Relaxed crystal structures

CuMg8Ni15O24 (Cmm2), relaxed in r2SCAN+U:
{"group": "Cmm2", "cell": {"a": 5.925, "b": 16.861, "c": 8.833}, "sites": [["Cu", "2a", 0, 0, 0.332], ["Mg", "2a", 0, 0, -0.0004], ["Ni", "2a", 0, 0, 0.6676], ["Mg", "2b", 0, 0.5, 0.0003], ["Ni", "2b", 0, 0.5, 0.3326], ["Ni", "2b", 0, 0.5, 0.6666], ["Mg", "4e", 0, 0.2501, 0], ["Ni", "4e", 0, 0.2515, 0.3326], ["Ni", "4e", 0, 0.2499, 0.6676], ["Mg", "8f", 0.2483, 0.1258, 0.499], ["Ni", "8f", 0.2502, 0.125, 0.8325], ["Ni", "8f", 0.2483, 0.1257, 0.1683], ["O", "4d", 0.2459, 0, 0.4973], ["O", "4d", 0.2458, 0, 0.1685], ["O", "4d", 0.2507, 0, 0.8337], ["O", "4c", 0.25, 0.25, 0.5022], ["O", "4c", 0.25, 0.25, 0.1642], ["O", "4c", 0.25, 0.25, 0.8341], ["O", "4e", 0, 0.1247, -0.0005], ["O", "4e", 0, 0.1315, 0.3339], ["O", "4e", 0, 0.1246, 0.6662], ["O", "4e", 0, 0.3758, 0.0005], ["O", "4e", 0, 0.3758, 0.3341], ["O", "4e", 0, 0.376, 0.6652]]}

Mg8Ni15PtO24 (Cmm2), relaxed in r2SCAN+U:
{"group": "Cmm2", "cell": {"a": 5.919, "b": 17.198, "c": 8.825}, "sites": [["Pt", "2a", 0, 0, 0.3324], ["Mg", "2a", 0, 0, -0.0024], ["Ni", "2a", 0, 0, 0.671], ["Mg", "2b", 0, 0.5, -0.0002], ["Ni", "2b", 0, 0.5, 0.3334], ["Ni", "2b", 0, 0.5, 0.6707], ["Mg", "4e", 0, 0.25, -0.001], ["Ni", "4e", 0, 0.2568, 0.3325], ["Ni", "4e", 0, 0.2497, 0.6682], ["Mg", "8f", 0.2454, 0.1278, 0.4981], ["Ni", "8f", 0.2508, 0.1253, 0.8325], ["Ni", "8f", 0.2457, 0.1282, 0.1688], ["O", "4d", 0.2473, 0, 0.4995], ["O", "4d", 0.2479, 0, 0.1667], ["O", "4d", 0.2512, 0, 0.8345], ["O", "4c", 0.25, 0.25, 0.5063], ["O", "4c", 0.25, 0.25, 0.1601], ["O", "4c", 0.25, 0.25, 0.834], ["O", "4e", 0, 0.1243, -0.0011], ["O", "4e", 0, 0.1457, 0.3329], ["O", "4e", 0, 0.1235, 0.6667], ["O", "4e", 0, 0.3765, 0.001], ["O", "4e", 0, 0.3781, 0.3344], ["O", "4e", 0, 0.3767, 0.6652]]}

Mg8Ni15CrO24 (Cmm2), relaxed in r2SCAN+U:
{"group": "Cmm2", "cell": {"a": 5.932, "b": 16.885, "c": 8.853}, "sites": [["Cr", "2a", 0, 0, 0.3309], ["Mg", "2a", 0, 0, -0.0029], ["Ni", "2a", 0, 0, 0.668], ["Mg", "2b", 0, 0.5, 0], ["Ni", "2b", 0, 0.5, 0.3327], ["Ni", "2b", 0, 0.5, 0.6671], ["Mg", "4e", 0, 0.25, 0.0002], ["Ni", "4e", 0, 0.2512, 0.3329], ["Ni", "4e", 0, 0.2498, 0.6682], ["Mg", "8f", 0.2499, 0.1265, 0.5004], ["Ni", "8f", 0.2503, 0.1251, 0.8327], ["Ni", "8f", 0.2493, 0.1261, 0.1678], ["O", "4d", 0.2471, 0, 0.4985], ["O", "4d", 0.2479, 0, 0.1655], ["O", "4d", 0.2505, 0, 0.8337], ["O", "4c", 0.25, 0.25, 0.5028], ["O", "4c", 0.25, 0.25, 0.1643], ["O", "4c", 0.25, 0.25, 0.8345], ["O", "4e", 0, 0.1248, -0.0002], ["O", "4e", 0, 0.1309, 0.3346], ["O", "4e", 0, 0.1246, 0.6665], ["O", "4e", 0, 0.3754, 0.0004], ["O", "4e", 0, 0.3765, 0.3342], ["O", "4e", 0, 0.3753, 0.666]]}

CuMg8Ni15O24 (Cm), relaxed in r2SCAN+U:
{"group": "Cm", "cell": {"a": 5.947, "b": 16.735, "c": 8.867, "beta": 90.56}, "sites": [["Cu", "2a", 0.0013, 0, 0.3325], ["Mg", "2a", 0.0061, 0, 0.0004], ["Ni", "2a", -0.0048, 0, 0.667], ["Mg", "2a", 0.5051, 0, -0.002], ["Ni", "2a", 0.5006, 0, 0.3322], ["Ni", "2a", 0.4953, 0, 0.669], ["O", "2a", 0.7334, 0, 0.5089], ["O", "2a", 0.2664, 0, 0.1575], ["O", "2a", 0.2401, 0, 0.495], ["O", "2a", 0.7607, 0, 0.1705], ["O", "2a", 0.2496, 0, 0.8316], ["O", "2a", 0.751, 0, 0.8361], ["Mg", "4b", 0.2488, 0.1254, 0.4998], ["Mg", "4b", 0.7479, 0.1242, 0.5007], ["Ni", "4b", 0.2498, 0.1251, 0.8326], ["Ni", "4b", 0.7502, 0.1251, 0.8325], ["Ni", "4b", 0.2522, 0.1242, 0.1667], ["Ni", "4b", 0.7514, 0.1252, 0.1676], ["O", "4b", 0.0013, 0.125, 0.0001], ["O", "4b", 0.0002, 0.1246, 0.3342], ["O", "4b", -0.0011, 0.125, 0.6658], ["O", "4b", 0.5029, 0.1253, -0.0005], ["O", "4b", 0.5002, 0.1251, 0.334], ["O", "4b", 0.4973, 0.1255, 0.6664], ["Mg", "4b", 0.0007, 0.25, 0], ["Ni", "4b", 0, 0.25, 0.3325], ["Ni", "4b", -0.0008, 0.2499, 0.6674], ["O", "4b", 0.2492, 0.2503, 0.4996], ["O", "4b", 0.2505, 0.2498, 0.1663], ["O", "4b", 0.25, 0.25, 0.8341]]}

CuMg8Ni15O24 (Cm), relaxed in HSE06:
{"group": "Cm", "cell": {"a": 5.939, "b": 16.704, "c": 8.855, "beta": 90.57}, "sites": [["Cu", "2a", 0.0012, 0, 0.3323], ["Mg", "2a", 0.0061, 0, 0], ["Ni", "2a", -0.0048, 0, 0.667], ["Mg", "2a", 0.5052, 0, -0.0018], ["Ni", "2a", 0.5005, 0, 0.3324], ["Ni", "2a", 0.4954, 0, 0.6689], ["O", "2a", 0.7335, 0, 0.5089], ["O", "2a", 0.2665, 0, 0.1578], ["O", "2a", 0.2396, 0, 0.4948], ["O", "2a", 0.7609, 0, 0.1709], ["O", "2a", 0.2495, 0, 0.8312], ["O", "2a", 0.751, 0, 0.8358], ["Mg", "4b", 0.2488, 0.1253, 0.4999], ["Mg", "4b", 0.7476, 0.1243, 0.5009], ["Ni", "4b", 0.2498, 0.1251, 0.8326], ["Ni", "4b", 0.7501, 0.1251, 0.8326], ["Ni", "4b", 0.2524, 0.1243, 0.1665], ["Ni", "4b", 0.7514, 0.1252, 0.1675], ["O", "4b", 0.0013, 0.125, 0.0001], ["O", "4b", 0, 0.1241, 0.3338], ["O", "4b", -0.0012, 0.125, 0.6662], ["O", "4b", 0.5029, 0.1253, -0.0005], ["O", "4b", 0.5002, 0.1251, 0.3336], ["O", "4b", 0.4972, 0.1255, 0.6668], ["Mg", "4b", 0.0007, 0.2499, 0], ["Ni", "4b", -0.0001, 0.25, 0.3326], ["Ni", "4b", -0.0009, 0.2499, 0.6674], ["O", "4b", 0.2492, 0.2502, 0.4996], ["O", "4b", 0.2503, 0.2498, 0.1667], ["O", "4b", 0.25, 0.25, 0.8337]]}

AgMg8Ni15O24 (Cm), relaxed in r2SCAN+U:
{"group": "Cm", "cell": {"a": 5.971, "b": 16.832, "c": 8.909, "beta": 90.47}, "sites": [["Ag", "2a", 0.0009, 0, 0.3345], ["Mg", "2a", 0.0044, 0, -0.0009], ["Ni", "2a", -0.0045, 0, 0.6689], ["Mg", "2a", 0.5038, 0, -0.0064], ["Ni", "2a", 0.5005, 0, 0.3306], ["Ni", "2a", 0.4957, 0, 0.6727], ["O", "2a", 0.7246, 0, 0.5152], ["O", "2a", 0.2718, 0, 0.1511], ["O", "2a", 0.2594, 0, 0.5083], ["O", "2a", 0.744, 0, 0.158], ["O", "2a", 0.2488, 0, 0.8313], ["O", "2a", 0.7508, 0, 0.834], ["Mg", "4b", 0.2504, 0.1265, 0.5016], ["Mg", "4b", 0.7469, 0.1252, 0.5022], ["Ni", "4b", 0.2498, 0.1255, 0.8325], ["Ni", "4b", 0.7499, 0.1255, 0.8325], ["Ni", "4b", 0.2528, 0.1248, 0.1652], ["Ni", "4b", 0.75, 0.1258, 0.1659], ["O", "4b", 0.0008, 0.1249, -0.0001], ["O", "4b", 0.0004, 0.1324, 0.3345], ["O", "4b", -0.001, 0.1246, 0.6659], ["O", "4b", 0.502, 0.1261, -0.0019], ["O", "4b", 0.5001, 0.1243, 0.3338], ["O", "4b", 0.4978, 0.1268, 0.6679], ["Mg", "4b", 0.0006, 0.2497, -0.0002], ["Ni", "4b", 0.0001, 0.2519, 0.3327], ["Ni", "4b", -0.0007, 0.2496, 0.6682], ["O", "4b", 0.2493, 0.2503, 0.5011], ["O", "4b", 0.2507, 0.2498, 0.1655], ["O", "4b", 0.25, 0.25, 0.8343]]}

AgMg11Ni12O24 (Cm), relaxed in r2SCAN+U:
{"group": "Cm", "cell": {"a": 5.975, "b": 16.828, "c": 8.931, "beta": 90.64}, "sites": [["Ag", "2a", 0.0002, 0, 0.3335], ["Mg", "2a", 0.0066, 0, -0.0026], ["Ni", "2a", -0.0057, 0, 0.6695], ["Mg", "2a", 0.5052, 0, -0.0044], ["Ni", "2a", 0.5001, 0, 0.3324], ["Mg", "2a", 0.4956, 0, 0.6741], ["O", "2a", 0.7249, 0, 0.5164], ["O", "2a", 0.274, 0, 0.1508], ["O", "2a", 0.2534, 0, 0.5064], ["O", "2a", 0.7481, 0, 0.1603], ["O", "2a", 0.2499, 0, 0.832], ["O", "2a", 0.7504, 0, 0.8361], ["Mg", "4b", 0.2485, 0.1261, 0.502], ["Mg", "4b", 0.7471, 0.1243, 0.5029], ["Ni", "4b", 0.2497, 0.1256, 0.8325], ["Ni", "4b", 0.75, 0.1256, 0.8325], ["Ni", "4b", 0.2533, 0.1246, 0.1648], ["Ni", "4b", 0.7506, 0.1261, 0.1656], ["O", "4b", 0.0012, 0.125, -0.0003], ["O", "4b", 0.0002, 0.1316, 0.3344], ["O", "4b", -0.0015, 0.1248, 0.6664], ["O", "4b", 0.5029, 0.126, -0.0018], ["O", "4b", 0.5001, 0.1246, 0.3341], ["O", "4b", 0.4967, 0.1258, 0.6678], ["Mg", "4b", 0.0008, 0.2497, -0.0018], ["Mg", "4b", 0, 0.2519, 0.3307], ["Ni", "4b", -0.0013, 0.2501, 0.666], ["O", "4b", 0.2489, 0.2504, 0.4985], ["O", "4b", 0.2507, 0.2497, 0.1646], ["O", "4b", 0.2498, 0.25, 0.833]]}

Mg8Ni15PdO24 (Cmm2), relaxed in r2SCAN+U:
{"group": "Cmm2", "cell": {"a": 5.959, "b": 16.825, "c": 8.898}, "sites": [["Mg", "2a", 0, 0, 0], ["Mg", "2b", 0, 0.5, 0.0038], ["Mg", "4e", 0, 0.2502, 0.0042], ["Mg", "8f", 0.2491, 0.1256, 0.5058], ["Ni", "2a", 0, 0, 0.3365], ["Ni", "2a", 0, 0, 0.6756], ["Ni", "2b", 0, 0.5, 0.6741], ["Ni", "4e", 0, 0.2485, 0.3372], ["Ni", "4e", 0, 0.2503, 0.6724], ["Ni", "8f", 0.2487, 0.1256, 0.1705], ["Ni", "8f", 0.2499, 0.3747, 0.837], ["Pd", "2b", 0, 0.5, 0.3381], ["O", "4c", 0.25, 0.25, 0.1698], ["O", "4c", 0.25, 0.25, 0.5055], ["O", "4c", 0.25, 0.25, 0.8387], ["O", "4d", 0.2394, 0, 0.5129], ["O", "4d", 0.2399, 0, 0.1625], ["O", "4d", 0.2512, 0, 0.8386], ["O", "4e", 0, 0.1242, 0.3385], ["O", "4e", 0, 0.1257, 0.0032], ["O", "4e", 0, 0.1259, 0.6716], ["O", "4e", 0, 0.3689, 0.3384], ["O", "4e", 0, 0.375, 0.0045], ["O", "4e", 0, 0.3752, 0.6705]]}

Mg8Ni15RhO24 (Cmm2), relaxed in r2SCAN+U:
{"group": "Cmm2", "cell": {"a": 5.94, "b": 16.916, "c": 8.853}, "sites": [["Mg", "2a", 0, 0, 0], ["Mg", "2b", 0, 0.5, 0.0004], ["Mg", "4e", 0, 0.2501, 0.0008], ["Mg", "8f", 0.2487, 0.3739, 0.5007], ["Ni", "2a", 0, 0, 0.3342], ["Ni", "2a", 0, 0, 0.6712], ["Ni", "2b", 0, 0.5, 0.6706], ["Ni", "4e", 0, 0.2475, 0.3339], ["Ni", "4e", 0, 0.2501, 0.6688], ["Ni", "8f", 0.2494, 0.3736, 0.1684], ["Ni", "8f", 0.2499, 0.1252, 0.8336], ["Rh", "2b", 0, 0.5, 0.3338], ["O", "4c", 0.25, 0.25, 0.1649], ["O", "4c", 0.25, 0.25, 0.5037], ["O", "4c", 0.25, 0.25, 0.8352], ["O", "4d", 0.2481, 0, 0.1655], ["O", "4d", 0.2483, 0, 0.5034], ["O", "4d", 0.2498, 0, 0.8356], ["O", "4e", 0, 0.1234, 0.3352], ["O", "4e", 0, 0.1246, 0.001], ["O", "4e", 0, 0.1246, 0.6672], ["O", "4e", 0, 0.3654, 0.3344], ["O", "4e", 0, 0.3752, 0.0008], ["O", "4e", 0, 0.3756, 0.6674]]}

Mg8Ni15RhO24 (Cm), relaxed in r2SCAN+U:
{"group": "Cm", "cell": {"a": 5.978, "b": 16.812, "c": 8.917, "beta": 90.64}, "sites": [["Rh", "2a", 0.0003, 0, 0.3332], ["Mg", "2a", 0.0064, 0, 0.0008], ["Ni", "2a", -0.0048, 0, 0.6693], ["Mg", "2a", 0.5062, 0, -0.0044], ["Ni", "2a", 0.501, 0, 0.3314], ["Ni", "2a", 0.4943, 0, 0.673], ["O", "2a", 0.7261, 0, 0.5147], ["O", "2a", 0.2735, 0, 0.1531], ["O", "2a", 0.2481, 0, 0.5019], ["O", "2a", 0.7519, 0, 0.165], ["O", "2a", 0.2485, 0, 0.8324], ["O", "2a", 0.7518, 0, 0.8363], ["Mg", "4b", 0.2495, 0.1255, 0.5006], ["Mg", "4b", 0.7472, 0.1241, 0.5015], ["Ni", "4b", 0.2496, 0.1253, 0.832], ["Ni", "4b", 0.7502, 0.1253, 0.8318], ["Ni", "4b", 0.2532, 0.1246, 0.1661], ["Ni", "4b", 0.7498, 0.1258, 0.1666], ["O", "4b", 0.0011, 0.125, 0.0003], ["O", "4b", 0.0004, 0.1271, 0.3333], ["O", "4b", -0.0012, 0.1249, 0.6658], ["O", "4b", 0.5029, 0.1259, -0.0015], ["O", "4b", 0.5003, 0.1247, 0.3337], ["O", "4b", 0.497, 0.1262, 0.6674], ["Mg", "4b", 0.0007, 0.2498, -0.0004], ["Ni", "4b", 0.0001, 0.251, 0.3321], ["Ni", "4b", -0.001, 0.2498, 0.6681], ["O", "4b", 0.2492, 0.2503, 0.4996], ["O", "4b", 0.2506, 0.2498, 0.1663], ["O", "4b", 0.2499, 0.25, 0.8339]]}

CuMg6Ni11O18 (P-1), relaxed in r2SCAN+U:
{"group": "P-1", "cell": {"a": 5.954, "b": 8.35, "c": 13.547, "alpha": 81.09, "beta": 84.4, "gamma": 90}, "sites": [["Mg", "1a", 0, 0, 0], ["Mg", "1d", 0.5, 0, 0], ["Mg", "1c", 0, 0.5, 0], ["Mg", "1e", 0.5, 0.5, 0], ["O", "2i", 0.0063, 0.2497, 0.0015], ["O", "2i", 0.5204, 0.2518, -0.0071], ["Cu", "2i", 0.2186, 0.2222, 0.1116], ["Ni", "2i", 0.7194, 0.2219, 0.1119], ["Ni", "2i", 0.215, 0.7216, 0.1133], ["Ni", "2i", 0.7153, 0.7219, 0.1117], ["O", "2i", 0.2184, 0.9765, 0.1109], ["O", "2i", 0.2182, 0.4677, 0.111], ["O", "2i", 0.7195, 0.972, 0.1107], ["O", "2i", 0.7195, 0.4722, 0.1107], ["Ni", "2i", 0.939, 0.9465, 0.2225], ["Ni", "2i", 0.939, 0.4424, 0.2225], ["Ni", "2i", 0.4407, 0.9447, 0.2219], ["Ni", "2i", 0.4405, 0.4446, 0.222], ["O", "2i", 0.9231, 0.193, 0.2288], ["O", "2i", 0.4338, 0.1951, 0.2207], ["O", "2i", 0.9411, 0.6946, 0.2221], ["O", "2i", 0.4397, 0.6943, 0.2236], ["Mg", "2i", 0.1585, 0.1667, 0.3331], ["Mg", "2i", 0.6589, 0.1663, 0.3351], ["Mg", "2i", 0.1637, 0.6666, 0.3336], ["Mg", "2i", 0.6638, 0.6665, 0.3336], ["O", "2i", 0.1633, 0.9168, 0.3331], ["O", "2i", 0.1632, 0.4165, 0.3334], ["O", "2i", 0.6617, 0.9157, 0.3339], ["O", "2i", 0.6615, 0.4174, 0.3339], ["Ni", "2i", 0.8878, 0.8887, 0.4449], ["Ni", "2i", 0.8873, 0.3885, 0.4451], ["Ni", "2i", 0.3875, 0.8884, 0.4448], ["Ni", "2i", 0.3869, 0.3888, 0.4451], ["O", "2i", 0.8866, 0.1385, 0.4454], ["O", "2i", 0.3862, 0.1389, 0.4437], ["O", "2i", 0.8884, 0.6387, 0.4438], ["O", "2i", 0.3878, 0.6387, 0.4442]]}

CuMg6Ni11O18 (P1), relaxed in r2SCAN+U:
{"group": "P1", "cell": {"a": 5.948, "b": 8.368, "c": 13.552, "alpha": 81.08, "beta": 83.7, "gamma": 90}, "sites": [["Mg", "1a", 0, 0, 0], ["Mg", "1a", 0.5002, 0.0003, -0.0013], ["Mg", "1a", -0.0001, 0.4986, -0.0001], ["Mg", "1a", 0.5004, 0.4989, -0.0015], ["O", "1a", 0.0208, 0.2473, 0.0083], ["O", "1a", 0.5253, 0.2517, -0.0098], ["O", "1a", -0.0017, 0.7494, -0.0006], ["O", "1a", 0.4983, 0.7495, -0.0009], ["Cu", "1a", 0.2228, 0.2211, 0.1129], ["Ni", "1a", 0.7235, 0.2214, 0.111], ["Ni", "1a", 0.2196, 0.7215, 0.111], ["Ni", "1a", 0.7195, 0.7214, 0.1108], ["O", "1a", 0.2218, 0.9707, 0.1102], ["O", "1a", 0.2217, 0.4725, 0.1101], ["O", "1a", 0.7202, 0.9718, 0.1099], ["O", "1a", 0.7201, 0.4713, 0.1098], ["Ni", "1a", 0.939, 0.9454, 0.2215], ["Ni", "1a", 0.939, 0.4426, 0.2214], ["Ni", "1a", 0.4401, 0.9435, 0.2211], ["Ni", "1a", 0.4401, 0.4447, 0.2209], ["O", "1a", 0.9238, 0.1924, 0.2281], ["O", "1a", 0.4328, 0.1947, 0.2192], ["O", "1a", 0.9402, 0.6941, 0.2217], ["O", "1a", 0.4401, 0.694, 0.2219], ["Mg", "1a", 0.1549, 0.166, 0.3328], ["Mg", "1a", 0.6557, 0.1657, 0.3343], ["Mg", "1a", 0.1603, 0.6662, 0.3325], ["Mg", "1a", 0.6606, 0.6661, 0.3326], ["O", "1a", 0.1599, 0.9162, 0.3326], ["O", "1a", 0.1598, 0.416, 0.3326], ["O", "1a", 0.6583, 0.9154, 0.3331], ["O", "1a", 0.6583, 0.4167, 0.3327], ["Ni", "1a", 0.8812, 0.888, 0.4444], ["Ni", "1a", 0.8808, 0.3881, 0.4441], ["Ni", "1a", 0.3809, 0.8878, 0.4444], ["Ni", "1a", 0.3805, 0.3884, 0.444], ["O", "1a", 0.8801, 0.1378, 0.4448], ["O", "1a", 0.3799, 0.1383, 0.4428], ["O", "1a", 0.8819, 0.6384, 0.4431], ["O", "1a", 0.3815, 0.6383, 0.4432], ["Cu", "1a", 0.7797, 0.2778, 0.8856], ["Ni", "1a", 0.2793, 0.2776, 0.8875], ["Ni", "1a", 0.2753, 0.7775, 0.8877], ["Ni", "1a", 0.7755, 0.7775, 0.8876], ["O", "1a", 0.7772, 0.0264, 0.8885], ["O", "1a", 0.7773, 0.5283, 0.8884], ["O", "1a", 0.2754, 0.0276, 0.8887], ["O", "1a", 0.2755, 0.5271, 0.8887], ["Ni", "1a", 0.0509, 0.0542, 0.7776], ["Ni", "1a", 0.051, 0.5554, 0.7775], ["Ni", "1a", 0.5501, 0.0563, 0.7771], ["Ni", "1a", 0.5501, 0.5536, 0.777], ["O", "1a", 0.5381, 0.3065, 0.7704], ["O", "1a", 0.0429, 0.3043, 0.7793], ["O", "1a", 0.0514, 0.8049, 0.7766], ["O", "1a", 0.5514, 0.8049, 0.7768], ["Mg", "1a", 0.3233, 0.3333, 0.6642], ["Mg", "1a", 0.8217, 0.3329, 0.6658], ["Mg", "1a", 0.3273, 0.8328, 0.6659], ["Mg", "1a", 0.8269, 0.8328, 0.6661], ["O", "1a", 0.3251, 0.0823, 0.6655], ["O", "1a", 0.3252, 0.5835, 0.6655], ["O", "1a", 0.8264, 0.0828, 0.6662], ["O", "1a", 0.8266, 0.5828, 0.6659], ["Ni", "1a", 0.103, 0.1106, 0.5544], ["Ni", "1a", 0.1035, 0.6112, 0.5542], ["Ni", "1a", 0.6031, 0.1108, 0.5546], ["Ni", "1a", 0.6038, 0.6109, 0.5541], ["O", "1a", 0.1017, 0.3607, 0.5557], ["O", "1a", 0.6029, 0.3611, 0.5538], ["O", "1a", 0.1035, 0.8606, 0.5553], ["O", "1a", 0.6038, 0.8606, 0.5554]]}

CuMg6Ni11O18 (P1), relaxed in r2SCAN+U:
{"group": "P1", "cell": {"a": 2.976, "b": 8.36, "c": 13.534, "alpha": 81.13, "beta": 84.48, "gamma": 90}, "sites": [["Mg", "1a", 0.015, 0, 0], ["Mg", "1a", 0.0151, 0.4976, 0], ["O", "1a", 0.0674, 0.2495, 0.9969], ["O", "1a", 0.0102, 0.7485, 0.0013], ["Cu", "1a", 0.4439, 0.2205, 0.1125], ["Ni", "1a", 0.4483, 0.7207, 0.1123], ["O", "1a", 0.4479, 0.9725, 0.1112], ["O", "1a", 0.4483, 0.4697, 0.1112], ["Ni", "1a", 0.8813, 0.9443, 0.2229], ["Ni", "1a", 0.8813, 0.4414, 0.2229], ["O", "1a", 0.8287, 0.1917, 0.2269], ["O", "1a", 0.8877, 0.6927, 0.2228], ["Mg", "1a", 0.3045, 0.1647, 0.3355], ["Mg", "1a", 0.3281, 0.6651, 0.334], ["O", "1a", 0.3211, 0.9143, 0.3345], ["O", "1a", 0.3211, 0.4156, 0.3344], ["Ni", "1a", 0.7709, 0.8869, 0.446], ["Ni", "1a", 0.7711, 0.3874, 0.4459], ["O", "1a", 0.7666, 0.1373, 0.4457], ["O", "1a", 0.7741, 0.6376, 0.4447], ["Ni", "1a", 0.2209, 0.1092, 0.5562], ["Ni", "1a", 0.2236, 0.6094, 0.5557], ["O", "1a", 0.2225, 0.3592, 0.5567], ["O", "1a", 0.2218, 0.8589, 0.5569], ["Mg", "1a", 0.6748, 0.3317, 0.667], ["Mg", "1a", 0.6727, 0.8314, 0.6674], ["O", "1a", 0.6733, 0.0814, 0.6674], ["O", "1a", 0.6741, 0.5816, 0.6671], ["Ni", "1a", 0.1246, 0.0535, 0.7787], ["Ni", "1a", 0.1249, 0.554, 0.7786], ["O", "1a", 0.1288, 0.3041, 0.7772], ["O", "1a", 0.1226, 0.8038, 0.7779], ["Ni", "1a", 0.589, 0.2769, 0.8877], ["Ni", "1a", 0.5695, 0.7766, 0.8889], ["O", "1a", 0.5746, 0.0256, 0.8895], ["O", "1a", 0.5748, 0.5274, 0.8895]]}
